Relaxed structures from a DFT study of atomic N adsorbed on bare RuO2(110)

They can include metastable forms and reference structures, such as a clean host or a free molecule. Learned potentials proposed many of the starting structures, and made any amorphous part.

A slab (NO72Ru36, net moment 5.9 μB), relaxed in rev-vdW-DF2 with the first 36 atoms held:
109
Lattice="11.316 0 0 -4.1882 10.5124 0 0 0 26.1456" pbc="T T F"
O 0 0 5.028
O 8.732 1.752 5.028
O 6.148 3.503 5.028
O 3.564 5.256 5.028
O 0.981 7.008 5.028
O -1.603 8.76 5.028
O 2.38 0.729 6.264
Ru 4.365 0.876 6.264
Ru 10.023 0.876 6.264
O 6.351 1.023 6.264
O -0.203 2.481 6.264
Ru 1.782 2.628 6.264
Ru 7.439 2.628 6.264
O 3.768 2.775 6.264
O 8.528 4.234 6.264
Ru -0.802 4.38 6.264
Ru 4.856 4.38 6.264
O 1.184 4.526 6.264
O 5.944 5.985 6.264
Ru 2.273 6.132 6.264
Ru 7.93 6.132 6.264
O -1.4 6.279 6.264
O 3.361 7.737 6.264
Ru -0.312 7.884 6.264
Ru 5.346 7.884 6.264
O 7.331 8.031 6.264
O 0.777 9.489 6.264
Ru -2.895 9.636 6.264
Ru 2.762 9.636 6.264
O 4.747 9.783 6.264
O 0 0 7.499
O 8.732 1.752 7.499
O 6.148 3.503 7.499
O 3.564 5.256 7.499
O 0.981 7.008 7.499
O -1.603 8.76 7.499
O 4.366 0.876 8.161
O 1.786 2.625 8.158
O -0.803 4.381 8.155
O 7.93 6.132 8.157
O 5.348 7.883 8.155
O 2.758 9.639 8.158
Ru 5.63 0.019 9.392
O 1.987 0.136 9.43
O 6.746 1.615 9.43
Ru 3.102 1.733 9.392
O -0.603 1.89 9.426
O 4.173 3.36 9.43
Ru 0.493 3.502 9.36
O 8.13 3.642 9.43
O 1.585 5.116 9.426
Ru -2.092 5.255 9.371
O 5.543 5.396 9.43
O -0.998 6.868 9.43
Ru 6.637 7.009 9.371
O 2.96 7.148 9.426
O 7.73 8.622 9.43
Ru 4.052 8.762 9.36
O 0.372 8.904 9.43
O 5.147 10.374 9.426
Ru 0.002 0.001 9.457
Ru 8.731 1.751 9.457
Ru 6.149 3.506 9.457
Ru 3.564 5.255 9.457
Ru 0.981 7.009 9.457
Ru -1.605 8.758 9.457
O 4.366 0.876 10.635
O 1.788 2.624 10.581
O -0.798 4.377 10.596
O 7.93 6.132 10.597
O 5.342 7.887 10.596
O 2.756 9.64 10.581
O 0.002 0.002 11.39
O 8.731 1.75 11.39
O 6.157 3.517 11.388
O 3.563 5.254 11.39
O 0.982 7.01 11.39
O -1.613 8.747 11.388
Ru 1.796 2.619 12.44
Ru 2.749 9.646 12.44
Ru -0.793 4.374 12.475
Ru 7.93 6.132 12.472
Ru 5.337 7.891 12.476
O 2.379 0.745 12.63
O 6.354 1.008 12.629
O -0.171 2.499 12.615
O 3.753 2.771 12.629
O 8.552 4.258 12.614
O 1.179 4.49 12.615
O 5.959 6.016 12.614
O -1.414 6.249 12.614
O 3.366 7.774 12.615
O 7.309 8.007 12.614
O 0.792 9.493 12.63
O 4.715 9.765 12.615
Ru 10.024 0.876 12.706
Ru 7.447 2.64 12.697
Ru 4.865 4.391 12.696
Ru 2.272 6.132 12.706
Ru -0.32 7.874 12.697
Ru -2.902 9.625 12.696
Ru 4.366 0.876 12.986
O 8.747 1.778 13.794
O 6.163 3.525 13.789
O 3.582 5.28 13.793
O 0.962 6.985 13.794
O -1.617 8.739 13.789
O 7.113 10.487 13.793
N 4.366 0.876 14.603

A slab (NO72Ru36, net moment 8.1 μB), relaxed in vdW-DF2 with the first 36 atoms held:
109
Lattice="11.6063 0 0 -4.2956 10.7821 0 0 0 26.8164" pbc="T T F"
O 0 0 5.157
O 8.956 1.797 5.157
O 6.306 3.593 5.157
O 3.655 5.391 5.157
O 1.006 7.188 5.157
O -1.644 8.985 5.157
O 2.441 0.748 6.425
Ru 4.477 0.898 6.425
Ru 10.28 0.898 6.425
O 6.514 1.049 6.425
O -0.208 2.545 6.425
Ru 1.828 2.695 6.425
Ru 7.63 2.695 6.425
O 3.865 2.846 6.425
O 8.747 4.342 6.425
Ru -0.822 4.493 6.425
Ru 4.981 4.493 6.425
O 1.214 4.642 6.425
O 6.097 6.139 6.425
Ru 2.331 6.29 6.425
Ru 8.134 6.29 6.425
O -1.436 6.44 6.425
O 3.447 7.936 6.425
Ru -0.32 8.086 6.425
Ru 5.483 8.086 6.425
O 7.519 8.237 6.425
O 0.797 9.732 6.425
Ru -2.969 9.883 6.425
Ru 2.833 9.883 6.425
O 4.869 10.034 6.425
O 0 0 7.691
O 8.956 1.797 7.691
O 6.306 3.593 7.691
O 3.655 5.391 7.691
O 1.006 7.188 7.691
O -1.644 8.985 7.691
O 4.478 0.898 8.37
O 1.83 2.694 8.367
O -0.823 4.493 8.366
O 8.134 6.29 8.368
O 5.484 8.086 8.366
O 2.831 9.885 8.367
Ru 5.77 0.022 9.641
Ru 3.187 1.774 9.641
Ru 0.507 3.591 9.607
Ru -2.146 5.39 9.618
Ru 6.807 7.189 9.618
Ru 4.154 8.988 9.607
Ru 0.001 0.001 9.7
O 2.04 0.143 9.671
O 6.916 1.654 9.671
Ru 8.955 1.796 9.7
O -0.615 1.942 9.669
O 4.278 3.443 9.671
Ru 6.307 3.595 9.7
O 8.341 3.739 9.672
O 1.624 5.244 9.669
Ru 3.655 5.39 9.7
O 5.687 5.538 9.672
O -1.026 7.041 9.673
Ru 1.006 7.189 9.7
O 3.037 7.335 9.669
O 7.926 8.84 9.673
Ru -1.646 8.984 9.7
O 0.384 9.136 9.671
O 5.276 10.637 9.669
O 4.478 0.898 10.9
O 1.839 2.688 10.872
O -0.818 4.489 10.881
O 8.134 6.29 10.882
O 5.479 8.089 10.881
O 2.822 9.891 10.872
O 0.003 0.001 11.678
O 8.954 1.796 11.678
O 6.312 3.603 11.676
O 3.656 5.388 11.678
O 1.006 7.191 11.678
O -1.65 8.977 11.676
Ru 1.845 2.685 12.772
Ru -0.813 4.486 12.801
Ru 8.134 6.29 12.802
Ru 5.474 8.093 12.801
Ru 2.817 9.895 12.772
O 2.444 0.766 12.992
Ru 10.281 0.899 13.04
O 6.513 1.031 12.992
O -0.174 2.562 12.96
Ru 7.639 2.707 13.03
O 3.849 2.838 12.992
O 8.772 4.368 12.957
Ru 4.989 4.504 13.029
O 1.211 4.605 12.96
O 6.112 6.171 12.957
Ru 2.331 6.29 13.04
O -1.451 6.408 12.957
O 3.451 7.974 12.96
Ru -0.327 8.075 13.03
O 7.496 8.211 12.957
O 0.813 9.742 12.992
Ru -2.978 9.873 13.029
O 4.835 10.017 12.96
Ru 4.478 0.899 13.378
O 6.321 3.616 14.144
O -1.659 8.963 14.144
O 8.973 1.82 14.154
O 3.671 5.415 14.153
O 0.99 7.164 14.154
O 7.294 10.76 14.153
N 4.478 0.899 15.008

A slab (NO72Ru36, net moment 7.6 μB), relaxed in RPBE with the first 36 atoms held:
109
Lattice="11.4398 0 0 -4.234 10.6274 0 0 0 26.4316" pbc="T T F"
O 0 0 5.083
O 8.827 1.771 5.083
O 6.216 3.542 5.083
O 3.603 5.314 5.083
O 0.991 7.085 5.083
O -1.621 8.856 5.083
O 2.406 0.737 6.332
Ru 4.413 0.885 6.332
Ru 10.133 0.885 6.332
O 6.421 1.034 6.332
O -0.205 2.508 6.332
Ru 1.801 2.656 6.332
Ru 7.521 2.656 6.332
O 3.809 2.805 6.332
O 8.622 4.28 6.332
Ru -0.81 4.428 6.332
Ru 4.909 4.428 6.332
O 1.196 4.576 6.332
O 6.009 6.051 6.332
Ru 2.297 6.199 6.332
Ru 8.017 6.199 6.332
O -1.415 6.348 6.332
O 3.398 7.822 6.332
Ru -0.315 7.97 6.332
Ru 5.404 7.97 6.332
O 7.411 8.119 6.332
O 0.786 9.593 6.332
Ru -2.927 9.741 6.332
Ru 2.793 9.741 6.332
O 4.799 9.889 6.332
O 0 0 7.581
O 8.827 1.771 7.581
O 6.216 3.542 7.581
O 3.603 5.314 7.581
O 0.991 7.085 7.581
O -1.621 8.856 7.581
O 4.414 0.885 8.242
O 1.801 2.657 8.244
O -0.811 4.428 8.245
O 8.017 6.199 8.245
O 5.405 7.97 8.245
O 2.793 9.741 8.244
Ru 5.687 0.023 9.492
O 2.008 0.137 9.534
O 6.82 1.634 9.534
Ru 3.141 1.748 9.492
O -0.609 1.91 9.535
O 4.219 3.398 9.534
Ru 0.5 3.539 9.467
O 8.219 3.681 9.538
O 1.603 5.172 9.535
Ru -2.115 5.312 9.477
O 5.603 5.455 9.538
O -1.009 6.944 9.539
Ru 6.709 7.086 9.477
O 2.991 7.226 9.535
O 7.815 8.717 9.538
Ru 4.094 8.859 9.467
O 0.375 9 9.534
O 5.203 10.488 9.535
Ru 0.001 0 9.568
Ru 8.827 1.771 9.568
Ru 6.216 3.543 9.569
Ru 3.603 5.313 9.568
Ru 0.991 7.086 9.568
Ru -1.622 8.855 9.569
O 4.414 0.885 10.712
O 1.816 2.647 10.715
O -0.805 4.424 10.72
O 8.017 6.199 10.721
O 5.399 7.974 10.72
O 2.778 9.751 10.715
O 0.007 0.002 11.524
O 8.822 1.769 11.524
O 6.22 3.549 11.523
O 3.603 5.307 11.524
O 0.991 7.091 11.524
O -1.626 8.85 11.523
Ru 1.821 2.644 12.588
Ru -0.799 4.42 12.611
Ru 8.017 6.199 12.611
Ru 5.393 7.979 12.611
Ru 2.774 9.755 12.588
O 2.416 0.757 12.838
O 6.413 1.015 12.838
O -0.167 2.528 12.778
O 3.795 2.79 12.838
O 8.649 4.309 12.772
O 1.193 4.534 12.778
O 6.027 6.087 12.772
O -1.433 6.311 12.772
O 3.402 7.865 12.778
O 7.385 8.09 12.771
O 0.8 9.609 12.838
O 4.762 9.871 12.778
Ru 10.134 0.886 12.863
Ru 7.531 2.67 12.857
Ru 4.919 4.442 12.856
Ru 2.297 6.199 12.863
Ru -0.324 7.957 12.857
Ru -2.937 9.729 12.855
Ru 4.414 0.886 13.246
O 8.848 1.8 13.96
O 6.239 3.576 13.952
O 3.622 5.344 13.959
O 0.972 7.055 13.96
O -1.643 8.822 13.952
O 7.185 10.599 13.959
N 4.414 0.886 14.86

A slab (NO72Ru36, net moment 4.8 μB), relaxed in rev-vdW-DF2 with the first 36 atoms held:
109
Lattice="11.316 0 0 -4.1882 10.5124 0 0 0 26.1456" pbc="T T F"
O 0 0 5.028
O 8.732 1.752 5.028
O 6.148 3.503 5.028
O 3.564 5.256 5.028
O 0.981 7.008 5.028
O -1.603 8.76 5.028
O 2.38 0.729 6.264
Ru 4.365 0.876 6.264
Ru 10.023 0.876 6.264
O 6.351 1.023 6.264
O -0.203 2.481 6.264
Ru 1.782 2.628 6.264
Ru 7.439 2.628 6.264
O 3.768 2.775 6.264
O 8.528 4.234 6.264
Ru -0.802 4.38 6.264
Ru 4.856 4.38 6.264
O 1.184 4.526 6.264
O 5.944 5.985 6.264
Ru 2.273 6.132 6.264
Ru 7.93 6.132 6.264
O -1.4 6.279 6.264
O 3.361 7.737 6.264
Ru -0.312 7.884 6.264
Ru 5.346 7.884 6.264
O 7.331 8.031 6.264
O 0.777 9.489 6.264
Ru -2.895 9.636 6.264
Ru 2.762 9.636 6.264
O 4.747 9.783 6.264
O 0 0 7.499
O 8.732 1.752 7.499
O 6.148 3.503 7.499
O 3.564 5.256 7.499
O 0.981 7.008 7.499
O -1.603 8.76 7.499
O 4.366 0.879 8.159
O 1.782 2.625 8.159
O -0.802 4.38 8.159
O 7.928 6.131 8.159
O 5.349 7.885 8.159
O 2.763 9.637 8.159
Ru 5.658 0.001 9.374
O 1.982 0.138 9.43
O 6.751 1.615 9.435
Ru 3.074 1.752 9.377
O -0.602 1.888 9.434
O 4.166 3.365 9.43
Ru 0.49 3.502 9.374
O 8.126 3.643 9.435
O 1.584 5.114 9.426
Ru 9.221 5.256 9.374
O 5.543 5.397 9.43
O -1.003 6.868 9.426
Ru 0.98 7.008 9.438
Ru 6.638 7.008 9.377
O 2.963 7.148 9.426
O 7.733 8.619 9.43
Ru 4.056 8.761 9.374
O 0.376 8.902 9.426
O 5.151 10.373 9.435
Ru 8.732 1.752 9.459
Ru 6.146 3.506 9.458
Ru 3.563 5.257 9.464
Ru -1.603 8.759 9.464
Ru -4.185 10.51 9.458
O 4.365 0.874 10.606
O 1.783 2.63 10.606
O -0.805 4.375 10.601
O 7.932 6.133 10.606
O 5.345 7.882 10.606
O 2.765 9.64 10.601
O 8.732 1.752 11.392
O 6.14 3.51 11.396
O 3.594 5.236 11.389
O 0.981 7.008 11.371
O -1.633 8.78 11.389
O -4.179 10.506 11.396
Ru 4.37 0.875 12.484
Ru 1.779 2.629 12.484
Ru -0.816 4.359 12.474
Ru 7.933 6.129 12.484
Ru 5.344 7.887 12.485
Ru 2.776 9.657 12.474
O 2.401 0.754 12.636
O 6.335 1.012 12.628
O -0.186 2.492 12.628
O 3.748 2.75 12.636
O 8.532 4.253 12.627
O 5.96 6.013 12.636
O 7.316 8.003 12.635
O 4.744 9.763 12.628
Ru 10.031 0.872 12.704
Ru 7.434 2.632 12.704
Ru 4.83 4.398 12.696
O 1.138 4.506 12.651
O -1.402 6.229 12.651
Ru 2.193 6.186 12.737
Ru -0.232 7.83 12.737
O 3.363 7.787 12.651
O 0.822 9.509 12.652
Ru -2.869 9.618 12.695
O 8.732 1.752 13.795
O 6.135 3.513 13.782
O 3.526 5.282 13.77
O -1.566 8.734 13.769
O -4.175 10.503 13.781
N 0.978 7.003 14.073
O 0.969 6.989 15.271

A slab (NO72Ru36, net moment 5.9 μB), relaxed in vdW-DF2 with the first 36 atoms held:
109
Lattice="11.6063 0 0 -4.2956 10.7821 0 0 0 26.8164" pbc="T T F"
O 0 0 5.157
O 8.956 1.797 5.157
O 6.306 3.593 5.157
O 3.655 5.391 5.157
O 1.006 7.188 5.157
O -1.644 8.985 5.157
O 2.441 0.748 6.425
Ru 4.477 0.898 6.425
Ru 10.28 0.898 6.425
O 6.514 1.049 6.425
O -0.208 2.545 6.425
Ru 1.828 2.695 6.425
Ru 7.63 2.695 6.425
O 3.865 2.846 6.425
O 8.747 4.342 6.425
Ru -0.822 4.493 6.425
Ru 4.981 4.493 6.425
O 1.214 4.642 6.425
O 6.097 6.139 6.425
Ru 2.331 6.29 6.425
Ru 8.134 6.29 6.425
O -1.436 6.44 6.425
O 3.447 7.936 6.425
Ru -0.32 8.086 6.425
Ru 5.483 8.086 6.425
O 7.519 8.237 6.425
O 0.797 9.732 6.425
Ru -2.969 9.883 6.425
Ru 2.833 9.883 6.425
O 4.869 10.034 6.425
O 0 0 7.691
O 8.956 1.797 7.691
O 6.306 3.593 7.691
O 3.655 5.391 7.691
O 1.006 7.188 7.691
O -1.644 8.985 7.691
O 4.478 0.899 8.369
O 1.829 2.694 8.369
O -0.821 4.494 8.369
O 8.133 6.29 8.369
O 5.484 8.086 8.369
O 2.832 9.882 8.369
Ru 5.802 0 9.62
Ru 3.153 1.797 9.621
Ru 0.504 3.594 9.62
Ru -2.148 5.392 9.62
Ru 6.809 7.188 9.621
Ru 4.159 8.984 9.62
Ru 0.001 0 9.699
O 2.033 0.148 9.668
O 6.922 1.652 9.675
Ru 8.956 1.797 9.702
O -0.616 1.942 9.675
O 4.274 3.445 9.668
Ru 6.306 3.594 9.7
O 8.338 3.74 9.675
O 1.624 5.243 9.675
Ru 3.659 5.389 9.709
O 5.692 5.537 9.668
O -1.031 7.043 9.675
Ru 1.005 7.188 9.69
O 3.041 7.333 9.675
O 7.925 8.839 9.668
Ru -1.648 8.987 9.709
O 0.386 9.133 9.675
O 5.279 10.636 9.675
O 4.476 0.895 10.889
O 1.83 2.698 10.889
O -0.824 4.49 10.885
O 8.136 6.292 10.889
O 5.481 8.084 10.889
O 2.835 9.886 10.885
O 8.956 1.797 11.679
O 6.299 3.598 11.68
O 3.7 5.361 11.67
O 1.006 7.188 11.678
O -1.688 9.014 11.67
O -4.289 10.777 11.68
Ru 4.481 0.897 12.81
Ru 1.826 2.697 12.81
Ru -0.835 4.474 12.8
Ru 8.136 6.288 12.81
Ru 5.481 8.088 12.81
Ru 2.846 9.902 12.8
O 2.462 0.775 12.976
Ru 10.287 0.895 13.035
O 6.497 1.036 12.966
O -0.191 2.558 12.966
Ru 7.626 2.699 13.035
O 3.844 2.819 12.976
O 8.753 4.363 12.966
Ru 4.964 4.504 13.03
O 1.17 4.623 12.987
O 6.115 6.168 12.977
O -1.438 6.392 12.987
O 3.449 7.984 12.987
O 7.502 8.208 12.976
O 0.841 9.753 12.988
Ru -2.953 9.872 13.03
O 4.864 10.013 12.966
Ru 2.269 6.332 13.065
Ru -0.258 8.044 13.065
O 6.297 3.6 14.146
O 3.632 5.407 14.118
O -1.621 8.968 14.118
O -4.287 10.776 14.146
O 8.956 1.797 14.15
N 1.004 7.184 14.422
O 0.996 7.173 15.625

A slab (NO72Ru36, net moment 5.6 μB), relaxed in RPBE with the first 36 atoms held:
109
Lattice="11.4398 0 0 -4.234 10.6274 0 0 0 26.4316" pbc="T T F"
O 0 0 5.083
O 8.827 1.771 5.083
O 6.216 3.542 5.083
O 3.603 5.314 5.083
O 0.991 7.085 5.083
O -1.621 8.856 5.083
O 2.406 0.737 6.332
Ru 4.413 0.885 6.332
Ru 10.133 0.885 6.332
O 6.421 1.034 6.332
O -0.205 2.508 6.332
Ru 1.801 2.656 6.332
Ru 7.521 2.656 6.332
O 3.809 2.805 6.332
O 8.622 4.28 6.332
Ru -0.81 4.428 6.332
Ru 4.909 4.428 6.332
O 1.196 4.576 6.332
O 6.009 6.051 6.332
Ru 2.297 6.199 6.332
Ru 8.017 6.199 6.332
O -1.415 6.348 6.332
O 3.398 7.822 6.332
Ru -0.315 7.97 6.332
Ru 5.404 7.97 6.332
O 7.411 8.119 6.332
O 0.786 9.593 6.332
Ru -2.927 9.741 6.332
Ru 2.793 9.741 6.332
O 4.799 9.889 6.332
O 0 0 7.581
O 8.827 1.771 7.581
O 6.216 3.542 7.581
O 3.603 5.314 7.581
O 0.991 7.085 7.581
O -1.621 8.856 7.581
O 4.413 0.887 8.247
O 1.802 2.655 8.247
O -0.81 4.429 8.247
O 8.015 6.199 8.247
O 5.406 7.97 8.247
O 2.791 9.74 8.247
Ru 5.719 0 9.479
O 2.001 0.142 9.534
O 6.825 1.632 9.541
Ru 3.108 1.771 9.48
O -0.61 1.91 9.54
O 4.215 3.4 9.534
Ru 0.497 3.542 9.479
O 8.216 3.683 9.541
O 1.604 5.171 9.538
Ru -2.118 5.314 9.479
O 5.607 5.453 9.534
O -1.014 6.946 9.537
Ru 6.711 7.085 9.48
O 2.996 7.224 9.538
O 7.815 8.716 9.534
Ru 4.099 8.855 9.479
O 0.378 8.999 9.537
O 5.206 10.487 9.541
Ru 0.001 -0.001 9.567
Ru 8.828 1.771 9.569
Ru 6.215 3.542 9.568
Ru 3.606 5.311 9.577
Ru 0.991 7.085 9.553
Ru -1.624 8.858 9.577
O 4.412 0.883 10.729
O 1.803 2.659 10.729
O -0.812 4.425 10.725
O 8.019 6.202 10.729
O 5.403 7.968 10.729
O 2.794 9.744 10.725
O 8.828 1.771 11.522
O 6.207 3.548 11.525
O 3.645 5.285 11.511
O 0.991 7.084 11.517
O -1.662 8.883 11.512
O -4.225 10.621 11.525
Ru 4.418 0.884 12.621
Ru 1.798 2.657 12.621
Ru -0.824 4.408 12.61
Ru 8.019 6.196 12.621
Ru 5.403 7.973 12.621
Ru 2.806 9.761 12.61
O 2.43 0.766 12.793
O 6.403 1.019 12.786
O -0.187 2.523 12.786
O 3.786 2.776 12.793
O 8.629 4.302 12.786
Ru 4.885 4.444 12.845
O 1.146 4.553 12.814
O 6.028 6.083 12.793
O -1.418 6.292 12.815
O 3.4 7.877 12.814
O 7.394 8.086 12.793
O 0.836 9.615 12.815
Ru -2.903 9.725 12.845
O 4.793 9.867 12.786
Ru 10.138 0.883 12.86
Ru 7.518 2.659 12.861
Ru 2.216 6.254 12.904
Ru -0.234 7.915 12.904
O 6.205 3.549 13.939
O 3.568 5.337 13.923
O -1.586 8.832 13.922
O -4.224 10.62 13.939
O 8.828 1.771 13.966
N 0.99 7.082 14.245
O 0.987 7.077 15.447
